Relaxed structures: Fd-3m Pd13Te3(110) on Pm-3m NdCd(110)

1 cell of Pd13Te3(110) on 6 of NdCd(110), with [1-10] along [1-12]; the film is strained by +3.9% and +3.9% in the plane and −3.9% along its normal. The learned potential PET-MAD placed the film on the substrate, for up to three pairs of terminations. DFT then relaxed up to 6 Å on each side of the interface, with the rest of the substrate held and the rest of the film rigid, and the same atoms of each slab alone.

The interface (30 Cd, 30 Nd, 78 Pd and 18 Te atoms), relaxed in r2SCAN+rVV10:
156
Lattice="7.6454 5.4061 0 -7.6454 10.8122 0 0 0 38.4" pbc="T T F"
Nd -0.003 5.405 6.912
Nd 3.82 5.405 6.912
Nd 7.643 5.405 6.912
Nd -3.825 10.811 6.912
Nd -0.002 10.811 6.912
Nd 3.82 10.811 6.912
Cd -1.91 2.705 7.213
Cd 1.913 2.705 7.213
Cd -5.733 8.111 7.213
Cd -1.91 8.111 7.213
Cd 1.913 8.111 7.213
Cd -1.91 13.517 7.213
Cd -1.906 5.41 9.602
Cd 1.917 5.41 9.602
Cd 5.739 5.41 9.602
Cd -5.729 10.816 9.602
Cd -1.906 10.816 9.602
Cd 1.917 10.816 9.602
Nd -0.007 2.701 9.917
Nd 3.816 2.701 9.917
Nd -3.829 8.107 9.917
Nd -0.007 8.107 9.917
Nd 3.816 8.107 9.917
Nd -0.007 13.513 9.917
Nd 0 0 12.627
Cd -1.911 2.703 12.627
Cd 1.911 2.703 12.627
Nd -3.823 5.406 12.627
Nd 0 5.406 12.627
Nd 3.823 5.406 12.627
Cd -5.734 8.109 12.627
Cd -1.911 8.109 12.627
Cd 1.911 8.109 12.627
Nd -3.823 10.812 12.627
Nd 0 10.812 12.627
Cd -1.911 13.515 12.627
Nd -3.906 8.132 15.175
Nd 3.872 8.134 15.152
Nd 0.023 2.755 15.293
Nd -3.811 13.498 15.306
Nd -0.026 13.497 15.314
Cd -2.116 5.434 15.631
Cd 5.538 5.418 15.618
Nd -0.009 8.073 15.578
Cd -5.563 10.832 15.624
Cd -2.112 10.789 15.626
Cd 2.069 10.815 15.569
Cd 2.181 5.41 15.682
Cd 2.453 7.869 17.831
Cd 5.562 7.926 17.805
Cd 2.03 2.693 17.927
Cd -5.627 8.121 17.942
Cd -2.461 8.106 17.86
Cd -2.063 13.626 17.895
Nd 0.027 5.262 18.211
Nd -7.62 10.793 18.167
Nd 0.008 10.896 18.209
Pd 0.008 8.098 18.611
Nd 3.716 10.818 18.823
Nd -3.907 10.742 19.027
Nd 3.838 5.347 19.371
Pd 3.935 8.166 20.103
Pd -3.814 13.405 20.088
Pd 1.419 1.318 20.272
Pd -1.564 6.68 20.274
Pd 6.314 6.774 20.317
Pd -3.899 8.064 20.273
Pd -6.298 9.435 20.345
Pd 1.591 9.48 20.309
Pd 1.384 3.994 20.413
Pd -1.512 9.45 20.386
Pd 1.361 12.155 20.378
Pd 1.49 6.735 20.453
Pd -1.375 14.831 20.456
Te -1.524 4.089 20.807
Te -1.426 12.184 20.804
Pd 3.808 10.773 21.772
Pd -4.508 10.88 22.082
Pd 2.58 5.263 22.582
Te 5.205 5.252 22.643
Pd -0.256 5.604 22.583
Pd 3.077 8.063 22.637
Pd -7.378 10.937 22.562
Pd 0.092 13.426 22.62
Pd -2.336 7.809 22.666
Te 0.489 8.106 22.701
Pd 1.114 10.657 22.724
Te 1.427 2.617 22.848
Te -4.907 8.429 22.812
Pd -1.891 10.629 22.821
Pd -3.505 13.46 22.762
Pd -1.674 2.425 22.878
Pd -4.591 6.526 24.47
Pd -1.636 14.613 24.644
Pd 0.117 3.841 24.708
Pd 4.174 6.591 24.723
Pd -0.645 9.138 24.703
Pd -5.255 11.894 24.677
Te -2.658 3.905 24.825
Pd 1.241 6.583 24.786
Pd -6.434 9.261 24.836
Pd -1.747 6.46 24.929
Pd -3.451 9.337 24.934
Pd 2.3 9.318 24.935
Pd 0.152 11.886 24.934
Te -2.524 12.083 24.864
Pd -0.642 1.062 25.014
Pd 3.09 3.922 25.01
Pd 1.226 2.491 26.981
Pd -1.736 2.631 26.977
Pd -3.577 5.233 26.978
Pd -0.42 5.211 26.977
Te 2.147 5.211 26.977
Pd 5.042 5.199 26.979
Pd 3.033 7.619 26.979
Pd -5.365 7.756 26.979
Te -2.592 7.898 26.978
Pd 0.173 8.047 26.978
Te -7.34 10.584 26.98
Pd -4.773 10.591 26.977
Pd -1.61 10.566 26.981
Te 1.229 10.605 26.976
Pd -3.458 13.171 26.978
Pd -0.582 13.582 26.978
Pd -0.635 1.059 28.896
Pd 3.08 3.925 28.898
Pd -1.774 6.45 28.996
Pd -3.419 9.347 28.989
Pd 2.318 9.334 28.983
Pd 0.134 11.869 28.986
Te -2.59 3.83 29.182
Pd 1.187 6.599 29.161
Pd -6.376 9.197 29.163
Te -2.608 11.965 29.183
Pd 0.234 3.759 29.255
Pd 4.184 6.552 29.265
Pd -4.626 6.711 29.318
Pd -0.565 9.088 29.323
Pd -5.424 12.033 29.26
Pd -1.735 14.652 29.254
Pd -1.556 2.383 31.116
Pd -3.633 13.424 31.114
Pd -3.497 5.128 31.163
Pd 2.28 5.068 31.236
Pd -0.612 5.436 31.228
Pd -2.601 7.908 31.222
Pd 2.882 7.924 31.228
Pd -4.571 10.351 31.231
Pd 1.234 10.604 31.214
Pd -7.467 10.738 31.232
Pd -1.687 10.681 31.166
Pd -0.43 13.298 31.226
Te 1.231 2.496 31.351
Te 5.056 5.193 31.355
Te -5.458 7.885 31.408
Te 0.264 7.904 31.409

The strained slab of Fd-3m Pd13Te3(110) alone (78 Pd and 18 Te atoms), relaxed in r2SCAN+rVV10:
96
Lattice="7.6454 5.4061 0 -7.6454 10.8122 0 0 0 25.6" pbc="T T F"
Te -2.665 3.88 7.226
Te -2.555 11.844 7.226
Pd -0.613 0.988 7.411
Pd 3.048 3.925 7.412
Pd -1.843 6.428 7.428
Pd -3.381 9.296 7.429
Pd 2.302 9.366 7.429
Pd 0.121 11.763 7.429
Pd 1.203 6.522 7.545
Pd -6.423 9.203 7.545
Pd 0.178 3.793 7.598
Pd 4.121 6.586 7.601
Pd -4.64 6.677 7.603
Pd -0.583 9.045 7.603
Pd -5.39 11.932 7.601
Pd -1.689 14.544 7.598
Te 1.201 2.447 9.53
Pd -1.709 2.529 9.487
Pd -3.473 5.013 9.492
Te 5.024 5.149 9.526
Pd -1.759 10.703 9.492
Pd -3.514 13.192 9.49
Pd -0.628 5.403 9.621
Te 0.292 7.791 9.582
Te -5.526 7.922 9.582
Pd -2.617 7.859 9.623
Pd 2.851 7.869 9.62
Pd -4.604 10.311 9.623
Pd 1.206 10.559 9.629
Pd -0.438 13.251 9.623
Pd 2.227 5.049 9.661
Pd -7.469 10.659 9.663
Pd -4.577 6.568 11.511
Pd -0.662 9.142 11.51
Pd 0.158 3.698 11.615
Pd 4.191 6.551 11.608
Pd -5.399 12.011 11.614
Pd -1.785 14.564 11.612
Te -2.605 3.776 11.679
Te -2.635 11.93 11.682
Pd -1.769 6.416 11.844
Pd 1.19 6.521 11.757
Pd -6.428 9.189 11.758
Pd -3.473 9.292 11.849
Pd 0.131 11.842 11.85
Pd -0.664 1.017 11.929
Pd 3.068 3.878 11.925
Pd 2.278 9.273 11.851
Pd 1.204 2.447 13.896
Pd -1.758 2.586 13.893
Pd -3.598 5.188 13.893
Pd -0.442 5.166 13.892
Te 2.125 5.167 13.893
Pd 5.02 5.154 13.894
Pd 3.011 7.575 13.894
Pd -5.387 7.711 13.894
Te -2.614 7.853 13.894
Pd 0.151 8.003 13.893
Te -7.362 10.539 13.895
Pd -4.795 10.546 13.893
Pd -1.632 10.522 13.897
Te 1.208 10.561 13.892
Pd -3.48 13.126 13.893
Pd -0.604 13.537 13.893
Pd -0.657 1.015 15.811
Pd 3.058 3.881 15.814
Pd -1.796 6.406 15.911
Pd -3.441 9.302 15.904
Pd 2.296 9.289 15.898
Pd 0.112 11.825 15.901
Te -2.611 3.786 16.097
Pd 1.165 6.554 16.076
Pd -6.398 9.153 16.078
Te -2.63 11.921 16.098
Pd 0.212 3.714 16.17
Pd 4.162 6.508 16.18
Pd -4.648 6.666 16.233
Pd -0.587 9.044 16.238
Pd -5.446 11.988 16.175
Pd -1.757 14.607 16.169
Pd -1.578 2.338 18.031
Pd -3.655 13.379 18.029
Pd -3.519 5.084 18.078
Pd -0.634 5.392 18.143
Pd -2.623 7.863 18.137
Pd 2.86 7.88 18.143
Pd -4.593 10.307 18.146
Pd -1.709 10.637 18.081
Pd 1.212 10.56 18.13
Pd -7.489 10.694 18.147
Pd -0.452 13.253 18.141
Pd 2.258 5.024 18.151
Te 1.209 2.451 18.266
Te 5.034 5.149 18.27
Te -5.48 7.84 18.324
Te 0.242 7.859 18.324

The interface (30 Cd, 30 Nd, 78 Pd and 18 Te atoms), relaxed in r2SCAN+rVV10:
156
Lattice="7.6454 5.4061 0 -7.6454 10.8122 0 0 0 38.4" pbc="T T F"
Nd -0.003 5.405 6.872
Nd 3.82 5.405 6.872
Nd 7.643 5.405 6.872
Nd -3.825 10.811 6.872
Nd -0.002 10.811 6.872
Nd 3.82 10.811 6.872
Cd -1.91 2.705 7.173
Cd 1.913 2.705 7.173
Cd -5.733 8.111 7.173
Cd -1.91 8.111 7.173
Cd 1.913 8.111 7.173
Cd -1.91 13.517 7.173
Cd -1.906 5.41 9.561
Cd 1.917 5.41 9.561
Cd 5.739 5.41 9.561
Cd -5.729 10.816 9.561
Cd -1.906 10.816 9.561
Cd 1.917 10.816 9.561
Nd -0.007 2.701 9.877
Nd 3.816 2.701 9.877
Nd -3.829 8.107 9.877
Nd -0.007 8.107 9.877
Nd 3.816 8.107 9.877
Nd -0.007 13.513 9.877
Nd 0 0 12.587
Cd -1.911 2.703 12.587
Cd 1.911 2.703 12.587
Nd -3.823 5.406 12.587
Nd 0 5.406 12.587
Nd 3.823 5.406 12.587
Cd -5.734 8.109 12.587
Cd -1.911 8.109 12.587
Cd 1.911 8.109 12.587
Nd -3.823 10.812 12.587
Nd 0 10.812 12.587
Cd -1.911 13.515 12.587
Nd 3.952 8.105 15.129
Nd -0.005 2.883 15.192
Nd -0.103 8.091 15.237
Nd 0 13.417 15.189
Nd 3.799 2.738 15.368
Cd 5.726 5.376 15.415
Nd -3.949 8.125 15.448
Cd -5.711 10.876 15.421
Cd 2.036 5.516 15.527
Cd -2.139 10.82 15.494
Cd 2.074 10.716 15.616
Cd -2.163 5.447 15.867
Cd 2.13 8.266 17.481
Cd 1.752 2.803 17.836
Cd -2.001 2.852 17.762
Cd -1.761 13.485 17.834
Cd -2.015 7.989 17.95
Cd 1.666 13.424 17.967
Nd 0.009 0.062 18.126
Nd -0.203 10.633 18.076
Nd 0.161 5.736 18.221
Nd 3.934 5.409 18.5
Nd -3.915 10.795 18.71
Nd 3.643 10.775 19.292
Pd 3.799 2.791 19.622
Pd 0.631 8.275 19.674
Pd 3.595 8.001 19.764
Pd -3.974 8.106 19.813
Pd 1.548 4.27 20.227
Pd 6.043 6.787 20.188
Pd -6.165 9.598 20.245
Pd 1.256 1.54 20.317
Pd -1.625 12.175 20.321
Pd -1.32 14.848 20.26
Pd -1.695 9.465 20.427
Te -1.175 4.001 20.519
Pd -1.647 6.711 20.498
Te 0.866 11.458 20.883
Te 2.001 6.633 21.463
Pd 3.962 4.875 21.572
Te -3.987 12.013 21.819
Pd 2.324 9.552 21.911
Pd -4.706 6.864 22.234
Pd -3.92 9.503 22.27
Pd 0.068 8.183 22.397
Pd 0.492 13.579 22.352
Pd -2.67 4.908 22.482
Pd 4.226 7.574 22.524
Pd -0.64 2.567 22.642
Pd 2.097 3.046 22.621
Te 6.295 5.436 22.603
Pd -6.369 10.847 22.708
Pd -0.853 10.771 22.742
Pd 0.202 5.267 22.794
Pd -2.208 13.617 22.828
Te -2.319 7.556 23.037
Te 3.404 9.152 24.524
Pd -4.124 12.051 24.629
Pd 4.007 4.157 24.747
Pd 2.348 6.683 24.716
Pd 0.846 9.561 24.731
Pd 1.316 12.328 24.718
Pd 5.446 6.644 24.813
Te -5.288 9.447 24.807
Pd -2.344 9.59 24.827
Pd -0.422 14.899 24.775
Pd 0.662 1.649 24.855
Pd -1.388 4.103 24.875
Te 1.435 4.088 24.857
Pd -3.63 6.261 24.88
Pd -0.518 6.968 24.86
Te -1.361 12.22 24.885
Pd 0.56 5.381 26.759
Pd -4.16 8.225 26.834
Pd 4.266 8.223 26.754
Pd -6.305 10.789 26.839
Pd -0.557 10.776 26.834
Pd -2.258 13.648 26.833
Pd 2.416 2.75 26.956
Te 6.236 5.455 26.957
Te -1.407 8.159 26.955
Pd 2.416 10.859 26.957
Pd -0.555 2.662 27.077
Pd -2.261 5.543 27.078
Pd 3.486 5.521 27.077
Pd 1.342 8.086 27.072
Pd -3.363 10.92 27.152
Pd 0.549 13.501 27.151
Pd 0.798 1.384 29.064
Pd 4.25 3.827 29.064
Te -1.402 4.104 29.14
Pd 1.364 4.242 29.055
Pd -3.614 6.823 29.064
Pd -0.473 6.848 29.125
Te 2.417 6.809 29.137
Pd 5.312 6.776 29.127
Pd 3.475 9.367 29.053
Pd -5.231 9.508 29.11
Pd 0.584 9.779 29.062
Te -4.281 12.227 29.133
Pd -1.409 12.214 29.111
Te 1.46 12.191 29.132
Pd -2.246 9.339 29.155
Pd -0.569 15.088 29.156
Pd -0.47 2.677 31.081
Pd 2.409 2.778 31.131
Pd -2.33 5.533 31.077
Pd 3.453 5.462 31.078
Pd 1.388 8.156 31.083
Pd 2.438 10.834 31.126
Pd -3.378 10.947 31.082
Pd 0.57 13.48 31.082
Pd 0.568 5.372 31.31
Pd -4.127 8.237 31.291
Pd 4.275 8.245 31.311
Pd -0.568 10.745 31.29
Pd -6.331 10.789 31.294
Pd -2.238 13.682 31.294
Te 6.258 5.432 31.405
Te -1.425 8.185 31.405

The strained slab of Fd-3m Pd13Te3(110) alone (78 Pd and 18 Te atoms), relaxed in r2SCAN+rVV10:
96
Lattice="7.6454 5.4061 0 -7.6454 10.8122 0 0 0 25.6" pbc="T T F"
Te -4.265 12.129 7.25
Te 1.379 12.257 7.249
Te -1.434 4.08 7.298
Te 2.383 6.791 7.303
Pd 0.792 1.371 7.509
Pd 4.202 3.772 7.508
Pd 1.328 4.23 7.541
Pd -3.678 6.803 7.512
Pd 3.445 9.346 7.542
Pd -2.312 9.381 7.528
Pd -5.258 9.488 7.524
Pd 0.572 9.797 7.507
Pd -1.439 12.195 7.531
Pd -0.557 15.006 7.526
Pd -0.379 6.642 7.62
Pd 5.148 6.931 7.62
Pd -0.57 2.76 9.398
Pd -2.311 5.404 9.392
Pd 3.342 5.52 9.395
Pd 1.424 8.051 9.399
Pd -3.457 10.997 9.373
Pd 0.579 13.387 9.375
Pd 2.439 2.65 9.537
Te 6.191 5.462 9.494
Te -1.428 8.105 9.496
Pd 2.327 10.922 9.538
Pd -4.189 8.252 9.733
Pd -6.338 10.727 9.727
Pd -0.627 10.756 9.729
Pd -2.253 13.627 9.733
Pd 0.521 5.368 9.862
Pd 4.244 8.203 9.862
Pd 0.532 1.632 11.687
Te 1.459 4.009 11.736
Pd -1.444 4.083 11.707
Pd 4.013 4.104 11.689
Pd -3.413 6.525 11.685
Pd 5.361 6.612 11.717
Pd 2.383 6.781 11.704
Pd -0.595 6.955 11.719
Pd -2.437 9.55 11.683
Pd 0.745 9.467 11.689
Te 3.297 9.556 11.734
Pd -4.22 12.065 11.74
Te -1.437 12.192 11.744
Pd 1.342 12.319 11.74
Pd -0.441 14.838 11.684
Te -5.263 9.493 11.75
Pd 0.524 5.36 13.671
Pd -4.196 8.203 13.747
Pd 4.23 8.201 13.667
Pd -0.592 10.755 13.747
Pd -2.293 13.626 13.746
Pd -6.34 10.767 13.752
Pd 2.381 2.728 13.869
Te 6.2 5.433 13.87
Te -1.442 8.137 13.867
Pd 2.381 10.837 13.869
Pd -0.59 2.64 13.99
Pd -2.296 5.521 13.991
Pd 3.45 5.499 13.99
Pd 1.306 8.065 13.985
Pd -3.399 10.898 14.065
Pd 0.513 13.479 14.064
Pd 0.762 1.363 15.976
Pd 4.215 3.805 15.977
Pd 1.329 4.22 15.968
Pd -3.649 6.801 15.977
Pd -0.508 6.826 16.037
Te 2.381 6.788 16.049
Pd 5.276 6.754 16.04
Pd 3.439 9.345 15.966
Pd -5.267 9.486 16.022
Pd 0.548 9.757 15.975
Te -4.316 12.206 16.045
Pd -1.444 12.192 16.023
Te 1.425 12.169 16.045
Te -1.437 4.082 16.053
Pd -2.281 9.317 16.067
Pd -0.605 15.066 16.068
Pd -0.505 2.655 17.994
Pd 2.373 2.756 18.044
Pd 3.417 5.44 17.991
Pd -2.365 5.511 17.99
Pd 1.353 8.134 17.996
Pd 2.403 10.812 18.039
Pd -3.413 10.925 17.995
Pd 0.535 13.459 17.995
Pd 0.533 5.351 18.222
Pd -4.162 8.215 18.203
Pd 4.24 8.223 18.224
Pd -0.603 10.723 18.203
Pd -6.366 10.768 18.207
Pd -2.273 13.66 18.207
Te 6.222 5.41 18.318
Te -1.461 8.164 18.318
